Relaxed structures: amorphous Mg0.8Zr0.2O1.2 on GaN

The learned potential PET-MAD made the insulator by melting and quenching. DFT then relaxed each cell, the stacks only partly.

A periodic stack with two interfaces, and hydrogen caps where the channel is cut (Ga120H18Mg48N120O81Zr12), relaxed in r2SCAN:
399
Lattice="9.5674 5.5237 0 -9.5674 5.5237 0 0 0 46.2526" pbc="T T T"
Ga 1.575 2.732 0.007
Ga -6.418 5.497 0.018
Ga -3.223 5.48 0.037
Ga 3.15 5.493 0.034
Ga -1.633 8.248 -0.002
Ga 1.54 8.279 0.051
Ga 4.758 8.274 0.055
N -0.036 1.823 0.625
N -1.613 4.568 0.636
N 1.56 4.583 0.641
N 4.761 4.589 0.62
N -6.393 7.345 0.644
N -3.223 7.345 0.631
N -0.043 7.34 0.638
N 3.151 7.346 0.643
N 6.358 7.347 0.628
N -1.634 10.099 0.617
N -4.827 4.58 0.671
N 1.545 10.119 0.652
Ga -3.186 1.84 2.586
Ga -0.006 1.841 2.58
Ga 3.19 1.841 2.588
Ga -7.979 4.606 2.599
Ga -4.79 4.603 2.608
Ga -1.594 4.595 2.583
Ga 1.587 4.6 2.59
Ga 4.784 4.599 2.582
Ga 7.968 4.6 2.581
Ga -3.195 7.364 2.585
Ga -0.008 7.359 2.593
Ga 3.185 7.362 2.6
N 0 0 3.237
N -4.784 2.762 3.237
N -1.595 2.762 3.237
N 1.595 2.762 3.237
N 4.784 2.762 3.237
N -6.378 5.524 3.237
N -3.189 5.524 3.237
N 0 5.524 3.237
N 3.189 5.524 3.237
N 6.378 5.524 3.237
N -1.595 8.286 3.237
N 1.595 8.286 3.237
Ga 0 0 5.194
Ga -4.784 2.762 5.194
Ga -1.595 2.762 5.194
Ga 1.595 2.762 5.194
Ga 4.784 2.762 5.194
Ga -6.378 5.524 5.194
Ga -3.189 5.524 5.194
Ga 0 5.524 5.194
Ga 3.189 5.524 5.194
Ga 6.378 5.524 5.194
Ga -1.595 8.286 5.194
Ga 1.595 8.286 5.194
N -3.189 1.841 5.835
N 0 1.841 5.835
N 3.189 1.841 5.835
N -7.973 4.603 5.835
N -4.784 4.603 5.835
N -1.595 4.603 5.835
N 1.595 4.603 5.835
N 4.784 4.603 5.835
N 7.973 4.603 5.835
N -3.189 7.365 5.835
N 0 7.365 5.835
N 3.189 7.365 5.835
Ga -3.189 1.841 7.792
Ga 0 1.841 7.792
Ga 3.189 1.841 7.792
Ga -7.973 4.603 7.792
Ga -4.784 4.603 7.792
Ga -1.595 4.603 7.792
Ga 1.595 4.603 7.792
Ga 4.784 4.603 7.792
Ga 7.973 4.603 7.792
Ga -3.189 7.365 7.792
Ga 0 7.365 7.792
Ga 3.189 7.365 7.792
N 0 0 8.432
N -4.784 2.762 8.432
N -1.595 2.762 8.432
N 1.595 2.762 8.432
N 4.784 2.762 8.432
N -6.378 5.524 8.432
N -3.189 5.524 8.432
N 0 5.524 8.432
N 3.189 5.524 8.432
N 6.378 5.524 8.432
N -1.595 8.286 8.432
N 1.595 8.286 8.432
Ga 0 0 10.389
Ga -4.784 2.762 10.389
Ga -1.595 2.762 10.389
Ga 1.595 2.762 10.389
Ga 4.784 2.762 10.389
Ga -6.378 5.524 10.389
Ga -3.189 5.524 10.389
Ga 0 5.524 10.389
Ga 3.189 5.524 10.389
Ga 6.378 5.524 10.389
Ga -1.595 8.286 10.389
Ga 1.595 8.286 10.389
N -3.189 1.841 11.029
N 0 1.841 11.029
N 3.189 1.841 11.029
N -7.973 4.603 11.029
N -4.784 4.603 11.029
N -1.595 4.603 11.029
N 1.595 4.603 11.029
N 4.784 4.603 11.029
N 7.973 4.603 11.029
N -3.189 7.365 11.029
N 0 7.365 11.029
N 3.189 7.365 11.029
H -3.189 1.841 12.049
H 0 1.841 12.049
H 3.189 1.841 12.049
H -7.973 4.603 12.049
H -1.595 4.603 12.049
H 4.784 4.603 12.049
H -3.189 7.365 12.049
H 0 7.365 12.049
H 3.189 7.365 12.049
H -3.189 1.841 16.009
H 0 1.841 16.009
H 3.189 1.841 16.009
H -7.973 4.603 16.009
H -1.595 4.603 16.009
H 4.784 4.603 16.009
H -3.189 7.365 16.009
H 0 7.365 16.009
H 3.189 7.365 16.009
N -3.189 1.841 17.029
N 0 1.841 17.029
N 3.189 1.841 17.029
N -7.973 4.603 17.029
N -4.784 4.603 17.029
N -1.595 4.603 17.029
N 1.595 4.603 17.029
N 4.784 4.603 17.029
N 7.973 4.603 17.029
N -3.189 7.365 17.029
N 0 7.365 17.029
N 3.189 7.365 17.029
Ga 0 0 17.669
Ga -4.784 2.762 17.669
Ga -1.595 2.762 17.669
Ga 1.595 2.762 17.669
Ga 4.784 2.762 17.669
Ga -6.378 5.524 17.669
Ga -3.189 5.524 17.669
Ga 0 5.524 17.669
Ga 3.189 5.524 17.669
Ga 6.378 5.524 17.669
Ga -1.595 8.286 17.669
Ga 1.595 8.286 17.669
N 0 0 19.626
N -4.784 2.762 19.626
N -1.595 2.762 19.626
N 1.595 2.762 19.626
N 4.784 2.762 19.626
N -6.378 5.524 19.626
N -3.189 5.524 19.626
N 0 5.524 19.626
N 3.189 5.524 19.626
N 6.378 5.524 19.626
N -1.595 8.286 19.626
N 1.595 8.286 19.626
Ga -3.189 1.841 20.266
Ga 0 1.841 20.266
Ga 3.189 1.841 20.266
Ga -7.973 4.603 20.266
Ga -4.784 4.603 20.266
Ga -1.595 4.603 20.266
Ga 1.595 4.603 20.266
Ga 4.784 4.603 20.266
Ga 7.973 4.603 20.266
Ga -3.189 7.365 20.266
Ga 0 7.365 20.266
Ga 3.189 7.365 20.266
N -3.189 1.841 22.223
N 0 1.841 22.223
N 3.189 1.841 22.223
N -7.973 4.603 22.223
N -4.784 4.603 22.223
N -1.595 4.603 22.223
N 1.595 4.603 22.223
N 4.784 4.603 22.223
N 7.973 4.603 22.223
N -3.189 7.365 22.223
N 0 7.365 22.223
N 3.189 7.365 22.223
Ga 0 0 22.863
Ga -4.784 2.762 22.863
Ga -1.595 2.762 22.863
Ga 1.595 2.762 22.863
Ga 4.784 2.762 22.863
Ga -6.378 5.524 22.863
Ga -3.189 5.524 22.863
Ga 0 5.524 22.863
Ga 3.189 5.524 22.863
Ga 6.378 5.524 22.863
Ga -1.595 8.286 22.863
Ga 1.595 8.286 22.863
N 0 0 24.82
N -4.784 2.762 24.82
N -1.595 2.762 24.82
N 1.595 2.762 24.82
N 4.784 2.762 24.82
N -6.378 5.524 24.82
N -3.189 5.524 24.82
N 0 5.524 24.82
N 3.189 5.524 24.82
N 6.378 5.524 24.82
N -1.595 8.286 24.82
N 1.595 8.286 24.82
Ga 3.184 1.846 25.482
Ga -3.189 1.854 25.463
Ga 0.003 1.857 25.476
Ga -7.96 4.6 25.459
Ga -4.781 4.608 25.488
Ga -1.592 4.609 25.488
Ga 1.592 4.6 25.48
Ga 4.784 4.606 25.456
Ga 7.972 4.604 25.455
Ga -3.189 7.367 25.458
Ga 0.006 7.365 25.472
Ga 3.196 7.371 25.474
N -3.175 1.886 27.414
N 0.007 1.88 27.439
N 3.191 1.879 27.431
N -7.937 4.616 27.402
N -4.763 4.641 27.439
N -1.581 4.63 27.448
N 1.601 4.61 27.421
N 4.81 4.635 27.407
N 7.984 4.636 27.423
N -3.174 7.405 27.394
N 0.019 7.388 27.415
N 3.23 7.392 27.415
Ga -9.517 5.545 27.945
Ga 4.795 2.788 28.023
Ga 3.19 5.542 28.024
Ga 6.386 5.583 27.996
Ga -1.573 8.295 28.026
Ga -4.758 2.809 28.104
Ga -1.595 2.801 28.086
Ga 0.028 5.549 28.095
Ga -6.363 5.563 28.091
Ga -3.17 5.582 28.084
Ga 1.632 8.292 28.076
Ga 1.606 2.788 28.155
O -9.454 5.528 29.845
O 4.884 2.873 29.888
O 3.22 5.518 29.856
O -6.337 5.614 29.92
O 0.085 5.595 29.928
O -3.114 5.747 29.914
O 6.422 5.699 29.939
O 1.69 8.276 29.9
O -1.574 8.375 29.903
O -1.647 2.716 29.98
O -4.656 2.82 29.966
O 1.591 2.773 30.002
Mg 4.6 6.55 30.733
Mg 0.168 9.2 30.838
Zr -1.236 0.919 30.914
Mg -6.203 3.818 30.929
Mg 3.1 3.777 30.939
Zr 6.417 3.802 30.941
Mg -4.766 6.419 30.906
Mg -1.437 6.417 30.948
Mg 1.675 6.41 30.869
Mg -3.147 4.049 30.973
Mg 0.138 3.888 31.126
Mg -7.692 6.504 31.143
O -4.714 4.744 32.047
O -1.529 4.681 32.018
O 8.001 4.712 31.957
O 0.067 1.815 32.135
O 3.479 2.039 32.127
O 4.841 4.685 32.135
O 3.166 7.38 32.143
O 1.712 10.006 32.071
O 1.78 4.767 32.161
O 0.019 7.675 32.221
O -3.138 7.809 32.325
Zr 1.658 8.385 33.264
Mg 3.744 5.882 33.397
Zr 4.708 2.818 33.468
Mg -1.473 8.29 33.54
Mg -1.676 4.921 33.92
Mg -0.382 2.117 33.95
Mg -4.873 4.797 33.967
Mg 1.488 4.743 34.08
O -3.226 3.866 34.627
O -0.135 3.863 34.65
O 3.419 3.979 34.628
O 1.817 6.673 34.642
O -6.514 3.77 34.701
O 0.201 9.262 34.733
O -1.479 6.678 34.765
O -4.875 6.805 34.786
O 4.82 6.588 34.887
O -3.022 9.122 34.891
O -1.585 1.042 34.952
Zr -3.217 2.217 35.742
Mg -3.043 7.229 35.83
Mg 3.312 7.422 35.901
Mg 3.174 2.178 36.019
Zr 7.847 4.806 36.016
Mg 0.081 7.075 35.953
Mg 4.704 4.81 36.148
Zr 1.752 10.012 36.081
Mg -0.206 3.839 36.606
O 1.429 2.79 36.94
O 6.371 5.683 36.967
O -6.761 5.949 36.978
O -4.669 2.84 37.075
O 1.613 8.336 37.103
O -1.347 8.422 37.076
O 0.087 10.823 37.113
O -1.954 3.098 37.285
O 4.248 3.161 37.342
O 3.365 5.886 37.305
O 0.395 5.582 37.386
O -3.299 6.381 37.581
Mg 2.533 4.141 37.85
Mg -3.535 4.393 37.967
Mg 1.221 1.19 38.072
Mg 1.851 6.792 38.298
Mg 4.744 6.87 38.363
Mg -5.061 7 38.404
Mg 0.165 9.346 38.475
Zr -1.993 7.762 38.891
Mg -1.769 2.489 39.199
Mg -0.106 5.306 39.314
O -0.008 7.353 39.465
O -1.697 9.644 39.519
O -1.899 4.594 39.624
O 0.076 1.773 39.654
O 1.704 4.524 39.694
O -4.77 4.576 39.768
O 6.123 7.072 39.754
O 3.134 7.211 39.783
O 1.38 10.048 39.829
O -6.483 7.247 39.851
O -3.617 7.29 39.984
Mg 6.692 5.369 40.606
Mg -6.507 5.308 40.651
Mg 4.695 8.177 40.812
Zr 1.48 2.744 40.855
Mg -9.51 5.507 40.902
Mg 1.422 8.279 40.876
Zr -3.24 5.341 40.989
Mg 2.886 5.625 40.984
Mg -4.908 8.092 41.193
O 3.157 3.723 42.004
O 7.995 6.107 41.98
O 1.521 0.923 42.114
O 6.155 3.9 42.059
O 3.063 9.123 42.139
O 0.212 3.509 42.208
O -3.478 3.67 42.179
O 4.522 6.488 42.199
O 1.573 6.577 42.187
O -0.012 9.207 42.237
O -1.868 6.222 42.261
O -4.85 6.351 42.25
Mg -0.193 7.171 43.218
Zr -1.695 9.985 43.21
Mg -3.258 1.88 43.338
Mg -0.013 1.834 43.434
Mg 4.691 4.595 43.364
Zr 3.07 7.392 43.413
Mg 1.509 10.135 43.424
Mg -1.624 4.525 43.463
Mg 1.482 4.496 43.491
Mg -4.874 4.594 43.497
Mg -3.292 7.144 43.541
Mg -6.43 7.229 43.536
O -1.652 2.683 44.328
O 1.597 2.689 44.424
O 4.737 2.737 44.358
O -6.479 5.435 44.427
O -0.052 5.473 44.378
O 3.099 5.501 44.406
O 6.348 5.517 44.35
O 9.431 5.482 44.377
O -1.704 8.202 44.359
O 4.701 8.246 44.438
O 1.507 8.284 44.445
O -3.269 5.386 44.47
Ga -1.623 2.739 46.194
Ga 4.752 2.743 46.215
Ga -0.035 5.501 46.225
Ga 6.348 5.515 46.228
Ga 9.523 5.509 46.247

A periodic stack with two interfaces, and hydrogen caps where the channel is cut (Ga120H18Mg48N120O81Zr12), relaxed in r2SCAN:
399
Lattice="9.5674 5.5237 0 -9.5674 5.5237 0 0 0 46.2321" pbc="T T T"
Ga -1.625 2.744 0.029
Ga 1.563 2.755 0.015
Ga -1.629 8.292 0.037
Ga 1.568 8.318 0.025
Ga -3.236 5.528 0.074
Ga -0.023 5.533 0.093
N -0.025 1.834 0.635
N 3.167 1.848 0.628
N 1.578 4.609 0.641
N 4.764 4.605 0.633
N 7.945 4.617 0.617
N 3.178 7.372 0.577
N 6.354 7.352 0.635
N -8.005 4.628 0.652
N -4.816 4.595 0.656
N -1.619 4.599 0.653
N -3.229 7.377 0.655
N -0.025 7.372 0.665
Ga -0.003 1.836 2.584
Ga 3.189 1.84 2.582
Ga -7.979 4.612 2.588
Ga -4.793 4.597 2.59
Ga -1.599 4.599 2.607
Ga 1.598 4.603 2.597
Ga 4.784 4.603 2.584
Ga 7.971 4.612 2.575
Ga -3.197 7.37 2.6
Ga -0.002 7.37 2.608
Ga 3.193 7.368 2.558
Ga 6.371 7.363 2.579
N 0 0 3.237
N -4.784 2.762 3.237
N -1.595 2.762 3.237
N 1.595 2.762 3.237
N 4.784 2.762 3.237
N -6.378 5.524 3.237
N -3.189 5.524 3.237
N 0 5.524 3.237
N 3.189 5.524 3.237
N 6.378 5.524 3.237
N -1.595 8.286 3.237
N 1.595 8.286 3.237
Ga 0 0 5.194
Ga -4.784 2.762 5.194
Ga -1.595 2.762 5.194
Ga 1.595 2.762 5.194
Ga 4.784 2.762 5.194
Ga -6.378 5.524 5.194
Ga -3.189 5.524 5.194
Ga 0 5.524 5.194
Ga 3.189 5.524 5.194
Ga 6.378 5.524 5.194
Ga -1.595 8.286 5.194
Ga 1.595 8.286 5.194
N -3.189 1.841 5.834
N 0 1.841 5.834
N 3.189 1.841 5.834
N -7.973 4.603 5.834
N -4.784 4.603 5.834
N -1.595 4.603 5.834
N 1.595 4.603 5.834
N 4.784 4.603 5.834
N 7.973 4.603 5.834
N -3.189 7.365 5.834
N 0 7.365 5.834
N 3.189 7.365 5.834
Ga -3.189 1.841 7.792
Ga 0 1.841 7.792
Ga 3.189 1.841 7.792
Ga -7.973 4.603 7.792
Ga -4.784 4.603 7.792
Ga -1.595 4.603 7.792
Ga 1.595 4.603 7.792
Ga 4.784 4.603 7.792
Ga 7.973 4.603 7.792
Ga -3.189 7.365 7.792
Ga 0 7.365 7.792
Ga 3.189 7.365 7.792
N 0 0 8.432
N -4.784 2.762 8.432
N -1.595 2.762 8.432
N 1.595 2.762 8.432
N 4.784 2.762 8.432
N -6.378 5.524 8.432
N -3.189 5.524 8.432
N 0 5.524 8.432
N 3.189 5.524 8.432
N 6.378 5.524 8.432
N -1.595 8.286 8.432
N 1.595 8.286 8.432
Ga 0 0 10.389
Ga -4.784 2.762 10.389
Ga -1.595 2.762 10.389
Ga 1.595 2.762 10.389
Ga 4.784 2.762 10.389
Ga -6.378 5.524 10.389
Ga -3.189 5.524 10.389
Ga 0 5.524 10.389
Ga 3.189 5.524 10.389
Ga 6.378 5.524 10.389
Ga -1.595 8.286 10.389
Ga 1.595 8.286 10.389
N -3.189 1.841 11.029
N 0 1.841 11.029
N 3.189 1.841 11.029
N -7.973 4.603 11.029
N -4.784 4.603 11.029
N -1.595 4.603 11.029
N 1.595 4.603 11.029
N 4.784 4.603 11.029
N 7.973 4.603 11.029
N -3.189 7.365 11.029
N 0 7.365 11.029
N 3.189 7.365 11.029
H -3.189 1.841 12.049
H 0 1.841 12.049
H 3.189 1.841 12.049
H -7.973 4.603 12.049
H -1.595 4.603 12.049
H 4.784 4.603 12.049
H -3.189 7.365 12.049
H 0 7.365 12.049
H 3.189 7.365 12.049
H -3.189 1.841 16.009
H 0 1.841 16.009
H 3.189 1.841 16.009
H -7.973 4.603 16.009
H -1.595 4.603 16.009
H 4.784 4.603 16.009
H -3.189 7.365 16.009
H 0 7.365 16.009
H 3.189 7.365 16.009
N -3.189 1.841 17.029
N 0 1.841 17.029
N 3.189 1.841 17.029
N -7.973 4.603 17.029
N -4.784 4.603 17.029
N -1.595 4.603 17.029
N 1.595 4.603 17.029
N 4.784 4.603 17.029
N 7.973 4.603 17.029
N -3.189 7.365 17.029
N 0 7.365 17.029
N 3.189 7.365 17.029
Ga 0 0 17.669
Ga -4.784 2.762 17.669
Ga -1.595 2.762 17.669
Ga 1.595 2.762 17.669
Ga 4.784 2.762 17.669
Ga -6.378 5.524 17.669
Ga -3.189 5.524 17.669
Ga 0 5.524 17.669
Ga 3.189 5.524 17.669
Ga 6.378 5.524 17.669
Ga -1.595 8.286 17.669
Ga 1.595 8.286 17.669
N 0 0 19.626
N -4.784 2.762 19.626
N -1.595 2.762 19.626
N 1.595 2.762 19.626
N 4.784 2.762 19.626
N -6.378 5.524 19.626
N -3.189 5.524 19.626
N 0 5.524 19.626
N 3.189 5.524 19.626
N 6.378 5.524 19.626
N -1.595 8.286 19.626
N 1.595 8.286 19.626
Ga -3.189 1.841 20.266
Ga 0 1.841 20.266
Ga 3.189 1.841 20.266
Ga -7.973 4.603 20.266
Ga -4.784 4.603 20.266
Ga -1.595 4.603 20.266
Ga 1.595 4.603 20.266
Ga 4.784 4.603 20.266
Ga 7.973 4.603 20.266
Ga -3.189 7.365 20.266
Ga 0 7.365 20.266
Ga 3.189 7.365 20.266
N -3.189 1.841 22.223
N 0 1.841 22.223
N 3.189 1.841 22.223
N -7.973 4.603 22.223
N -4.784 4.603 22.223
N -1.595 4.603 22.223
N 1.595 4.603 22.223
N 4.784 4.603 22.223
N 7.973 4.603 22.223
N -3.189 7.365 22.223
N 0 7.365 22.223
N 3.189 7.365 22.223
Ga 0 0 22.863
Ga -4.784 2.762 22.863
Ga -1.595 2.762 22.863
Ga 1.595 2.762 22.863
Ga 4.784 2.762 22.863
Ga -6.378 5.524 22.863
Ga -3.189 5.524 22.863
Ga 0 5.524 22.863
Ga 3.189 5.524 22.863
Ga 6.378 5.524 22.863
Ga -1.595 8.286 22.863
Ga 1.595 8.286 22.863
N 0 0 24.82
N -4.784 2.762 24.82
N -1.595 2.762 24.82
N 1.595 2.762 24.82
N 4.784 2.762 24.82
N -6.378 5.524 24.82
N -3.189 5.524 24.82
N 0 5.524 24.82
N 3.189 5.524 24.82
N 6.378 5.524 24.82
N -1.595 8.286 24.82
N 1.595 8.286 24.82
Ga 0 1.84 25.459
Ga 3.195 1.848 25.468
Ga -7.973 4.604 25.462
Ga -4.779 4.608 25.454
Ga -1.589 4.602 25.474
Ga 1.602 4.608 25.478
Ga 4.784 4.604 25.487
Ga 7.972 4.608 25.474
Ga -3.192 7.367 25.471
Ga 0.006 7.36 25.455
Ga 3.191 7.357 25.472
Ga 6.385 7.36 25.472
N 0.015 1.829 27.395
N 3.218 1.858 27.422
N -7.948 4.601 27.413
N -4.761 4.615 27.4
N -1.564 4.598 27.421
N 1.636 4.61 27.43
N 4.801 4.605 27.45
N 3.219 7.349 27.436
N -3.176 7.372 27.422
N 0.045 7.351 27.395
N 6.399 7.35 27.431
N -1.581 10.133 27.428
Ga -4.753 2.776 27.997
Ga 1.595 2.757 28.03
Ga -6.355 5.542 28.014
Ga -1.547 8.27 28.006
Ga 1.623 8.278 28.028
Ga -1.563 2.75 28.065
Ga -9.543 5.524 28.064
Ga -3.157 5.525 28.057
Ga 0.038 5.516 28.073
Ga 3.22 5.515 28.136
Ga 6.392 5.513 28.105
Ga -4.758 8.293 28.1
O -1.436 8.216 29.836
O -1.555 2.69 29.908
O 1.551 2.739 29.867
O -4.739 2.847 29.876
O -9.504 5.5 29.914
O -3.132 5.522 29.898
O 0.094 5.506 29.921
O -6.334 5.574 29.886
O 1.712 8.299 29.91
O 4.832 2.822 29.991
O 3.287 5.503 30.035
O 6.373 5.47 30.001
Mg -2.96 9.084 30.731
Mg 1.593 0.966 30.843
Mg 3.077 3.588 30.775
Mg -3.06 3.714 30.816
Mg 0.002 3.677 30.843
Mg 8.017 6.343 30.833
Mg -1.493 6.389 30.787
Mg 4.867 6.597 30.844
Mg 0.074 9.164 30.816
Mg -4.658 6.53 30.904
Zr -6.312 3.758 30.991
Mg 1.655 6.368 30.983
O -2.899 7.311 32.045
O 3.018 1.928 32.141
O -3.163 1.967 32.129
O -4.795 4.767 32.088
O 3.345 7.556 32.133
O -1.359 9.923 32.085
O 0.027 1.825 32.246
O 1.524 4.446 32.21
O -1.528 4.464 32.17
O -7.834 4.626 32.172
O 0.17 7.31 32.227
Mg -3.182 5.542 33.308
Zr -1.702 2.597 33.408
Mg -9.425 5.457 33.38
Zr -1.587 8.281 33.363
Zr 1.775 2.826 33.499
Mg -6.206 5.485 33.494
Mg 0.095 5.578 33.454
Mg 4.792 8.029 33.591
Mg 1.708 8.164 33.586
O -3.11 3.739 34.392
O -1.588 6.378 34.447
O -1.271 0.929 34.499
O -7.765 6.458 34.547
O 0.048 9.188 34.544
O -6.271 3.654 34.551
O 0.007 3.662 34.607
O -4.627 6.259 34.584
O -2.925 9.025 34.607
O 1.374 6.551 34.79
O 4.896 6.59 34.938
O 2.975 3.559 34.988
Mg 5.05 4.645 35.452
Mg -1.633 4.512 35.744
Mg -5.927 7.274 35.718
Mg -4.565 4.642 35.84
Mg -3.074 7.236 35.774
Mg -1.41 10.101 35.796
Mg 1.852 5.034 35.918
Mg -7.789 4.771 36.015
Mg 3.432 7.474 35.999
Mg -0.309 1.722 36.056
Mg 0.234 7.583 36.173
Mg 6.206 7.128 36.431
O -1.739 2.8 36.736
O 6.538 5.196 36.78
O -9.478 5.519 36.841
O -2.928 5.472 36.886
O -6.133 5.617 36.91
O -4.498 8.144 36.973
O -1.569 8.177 36.973
O 1.914 8.482 36.998
O -4.634 3.038 37.059
O 3.138 5.723 37.184
O 0.23 5.951 37.593
Mg -6.048 3.914 38.093
Mg -1.707 6.431 38.124
Mg -2.87 3.574 38.22
Zr 6.474 3.777 38.222
Mg -5.277 6.785 38.323
Mg 1.969 6.957 38.326
Mg -0.018 10.848 38.75
Mg 3.467 4.626 38.868
O 3.215 2.669 39.181
Mg 0.272 4.819 39.33
O 5.288 4.778 39.409
O -2.832 2.143 39.505
O -1.763 4.897 39.548
O -4.933 5.176 39.527
O -1.6 10.026 39.506
O -7.887 5.731 39.58
O -2.856 7.439 39.561
O 2.839 8.347 39.624
O 0.24 2.883 39.715
O 2.09 5.705 39.876
Zr 1.824 2.029 40.425
Mg 6.511 6.014 40.418
Mg -6.618 4.652 40.598
Mg -1.555 2.864 40.744
Zr -3.358 5.728 40.729
Mg -1.822 8.631 40.904
Zr 3.005 7.215 41.29
O 4.742 6.327 41.935
O -3.02 3.979 41.977
O -1.791 1.114 42.093
O -0.29 9.11 42.119
O 1.687 1.002 42.225
O 3.053 3.594 42.172
O 6.401 3.712 42.236
O -4.677 6.298 42.202
O -1.769 6.514 42.217
O 3.035 9.103 42.193
O -0.116 3.708 42.299
O 1.458 6.45 42.369
Zr 4.784 4.537 43.07
Zr 1.568 4.5 43.225
Mg 7.928 4.812 43.242
Mg -0.086 1.758 43.275
Mg 6.286 7.337 43.305
Zr -0.06 7.566 43.301
Mg -4.995 4.508 43.364
Zr -1.729 4.597 43.386
Mg -8.002 4.705 43.365
Mg -6.349 7.225 43.356
Mg -3.283 7.367 43.425
O 4.733 2.769 44.339
O -4.554 2.875 44.343
O 6.228 5.512 44.323
O 9.479 5.563 44.317
O -1.633 2.799 44.392
O 1.501 2.783 44.392
O 3.173 5.236 44.368
O -6.418 5.501 44.394
O -0.05 5.541 44.413
O -1.692 8.246 44.426
O -3.195 5.554 44.452
O 1.269 8.486 44.456
Ga -4.779 2.775 46.132
Ga 4.75 2.771 46.219
Ga -6.402 5.517 46.226
Ga 3.178 5.521 46.213
Ga 6.343 5.525 46.203
Ga 9.543 5.522 46.164
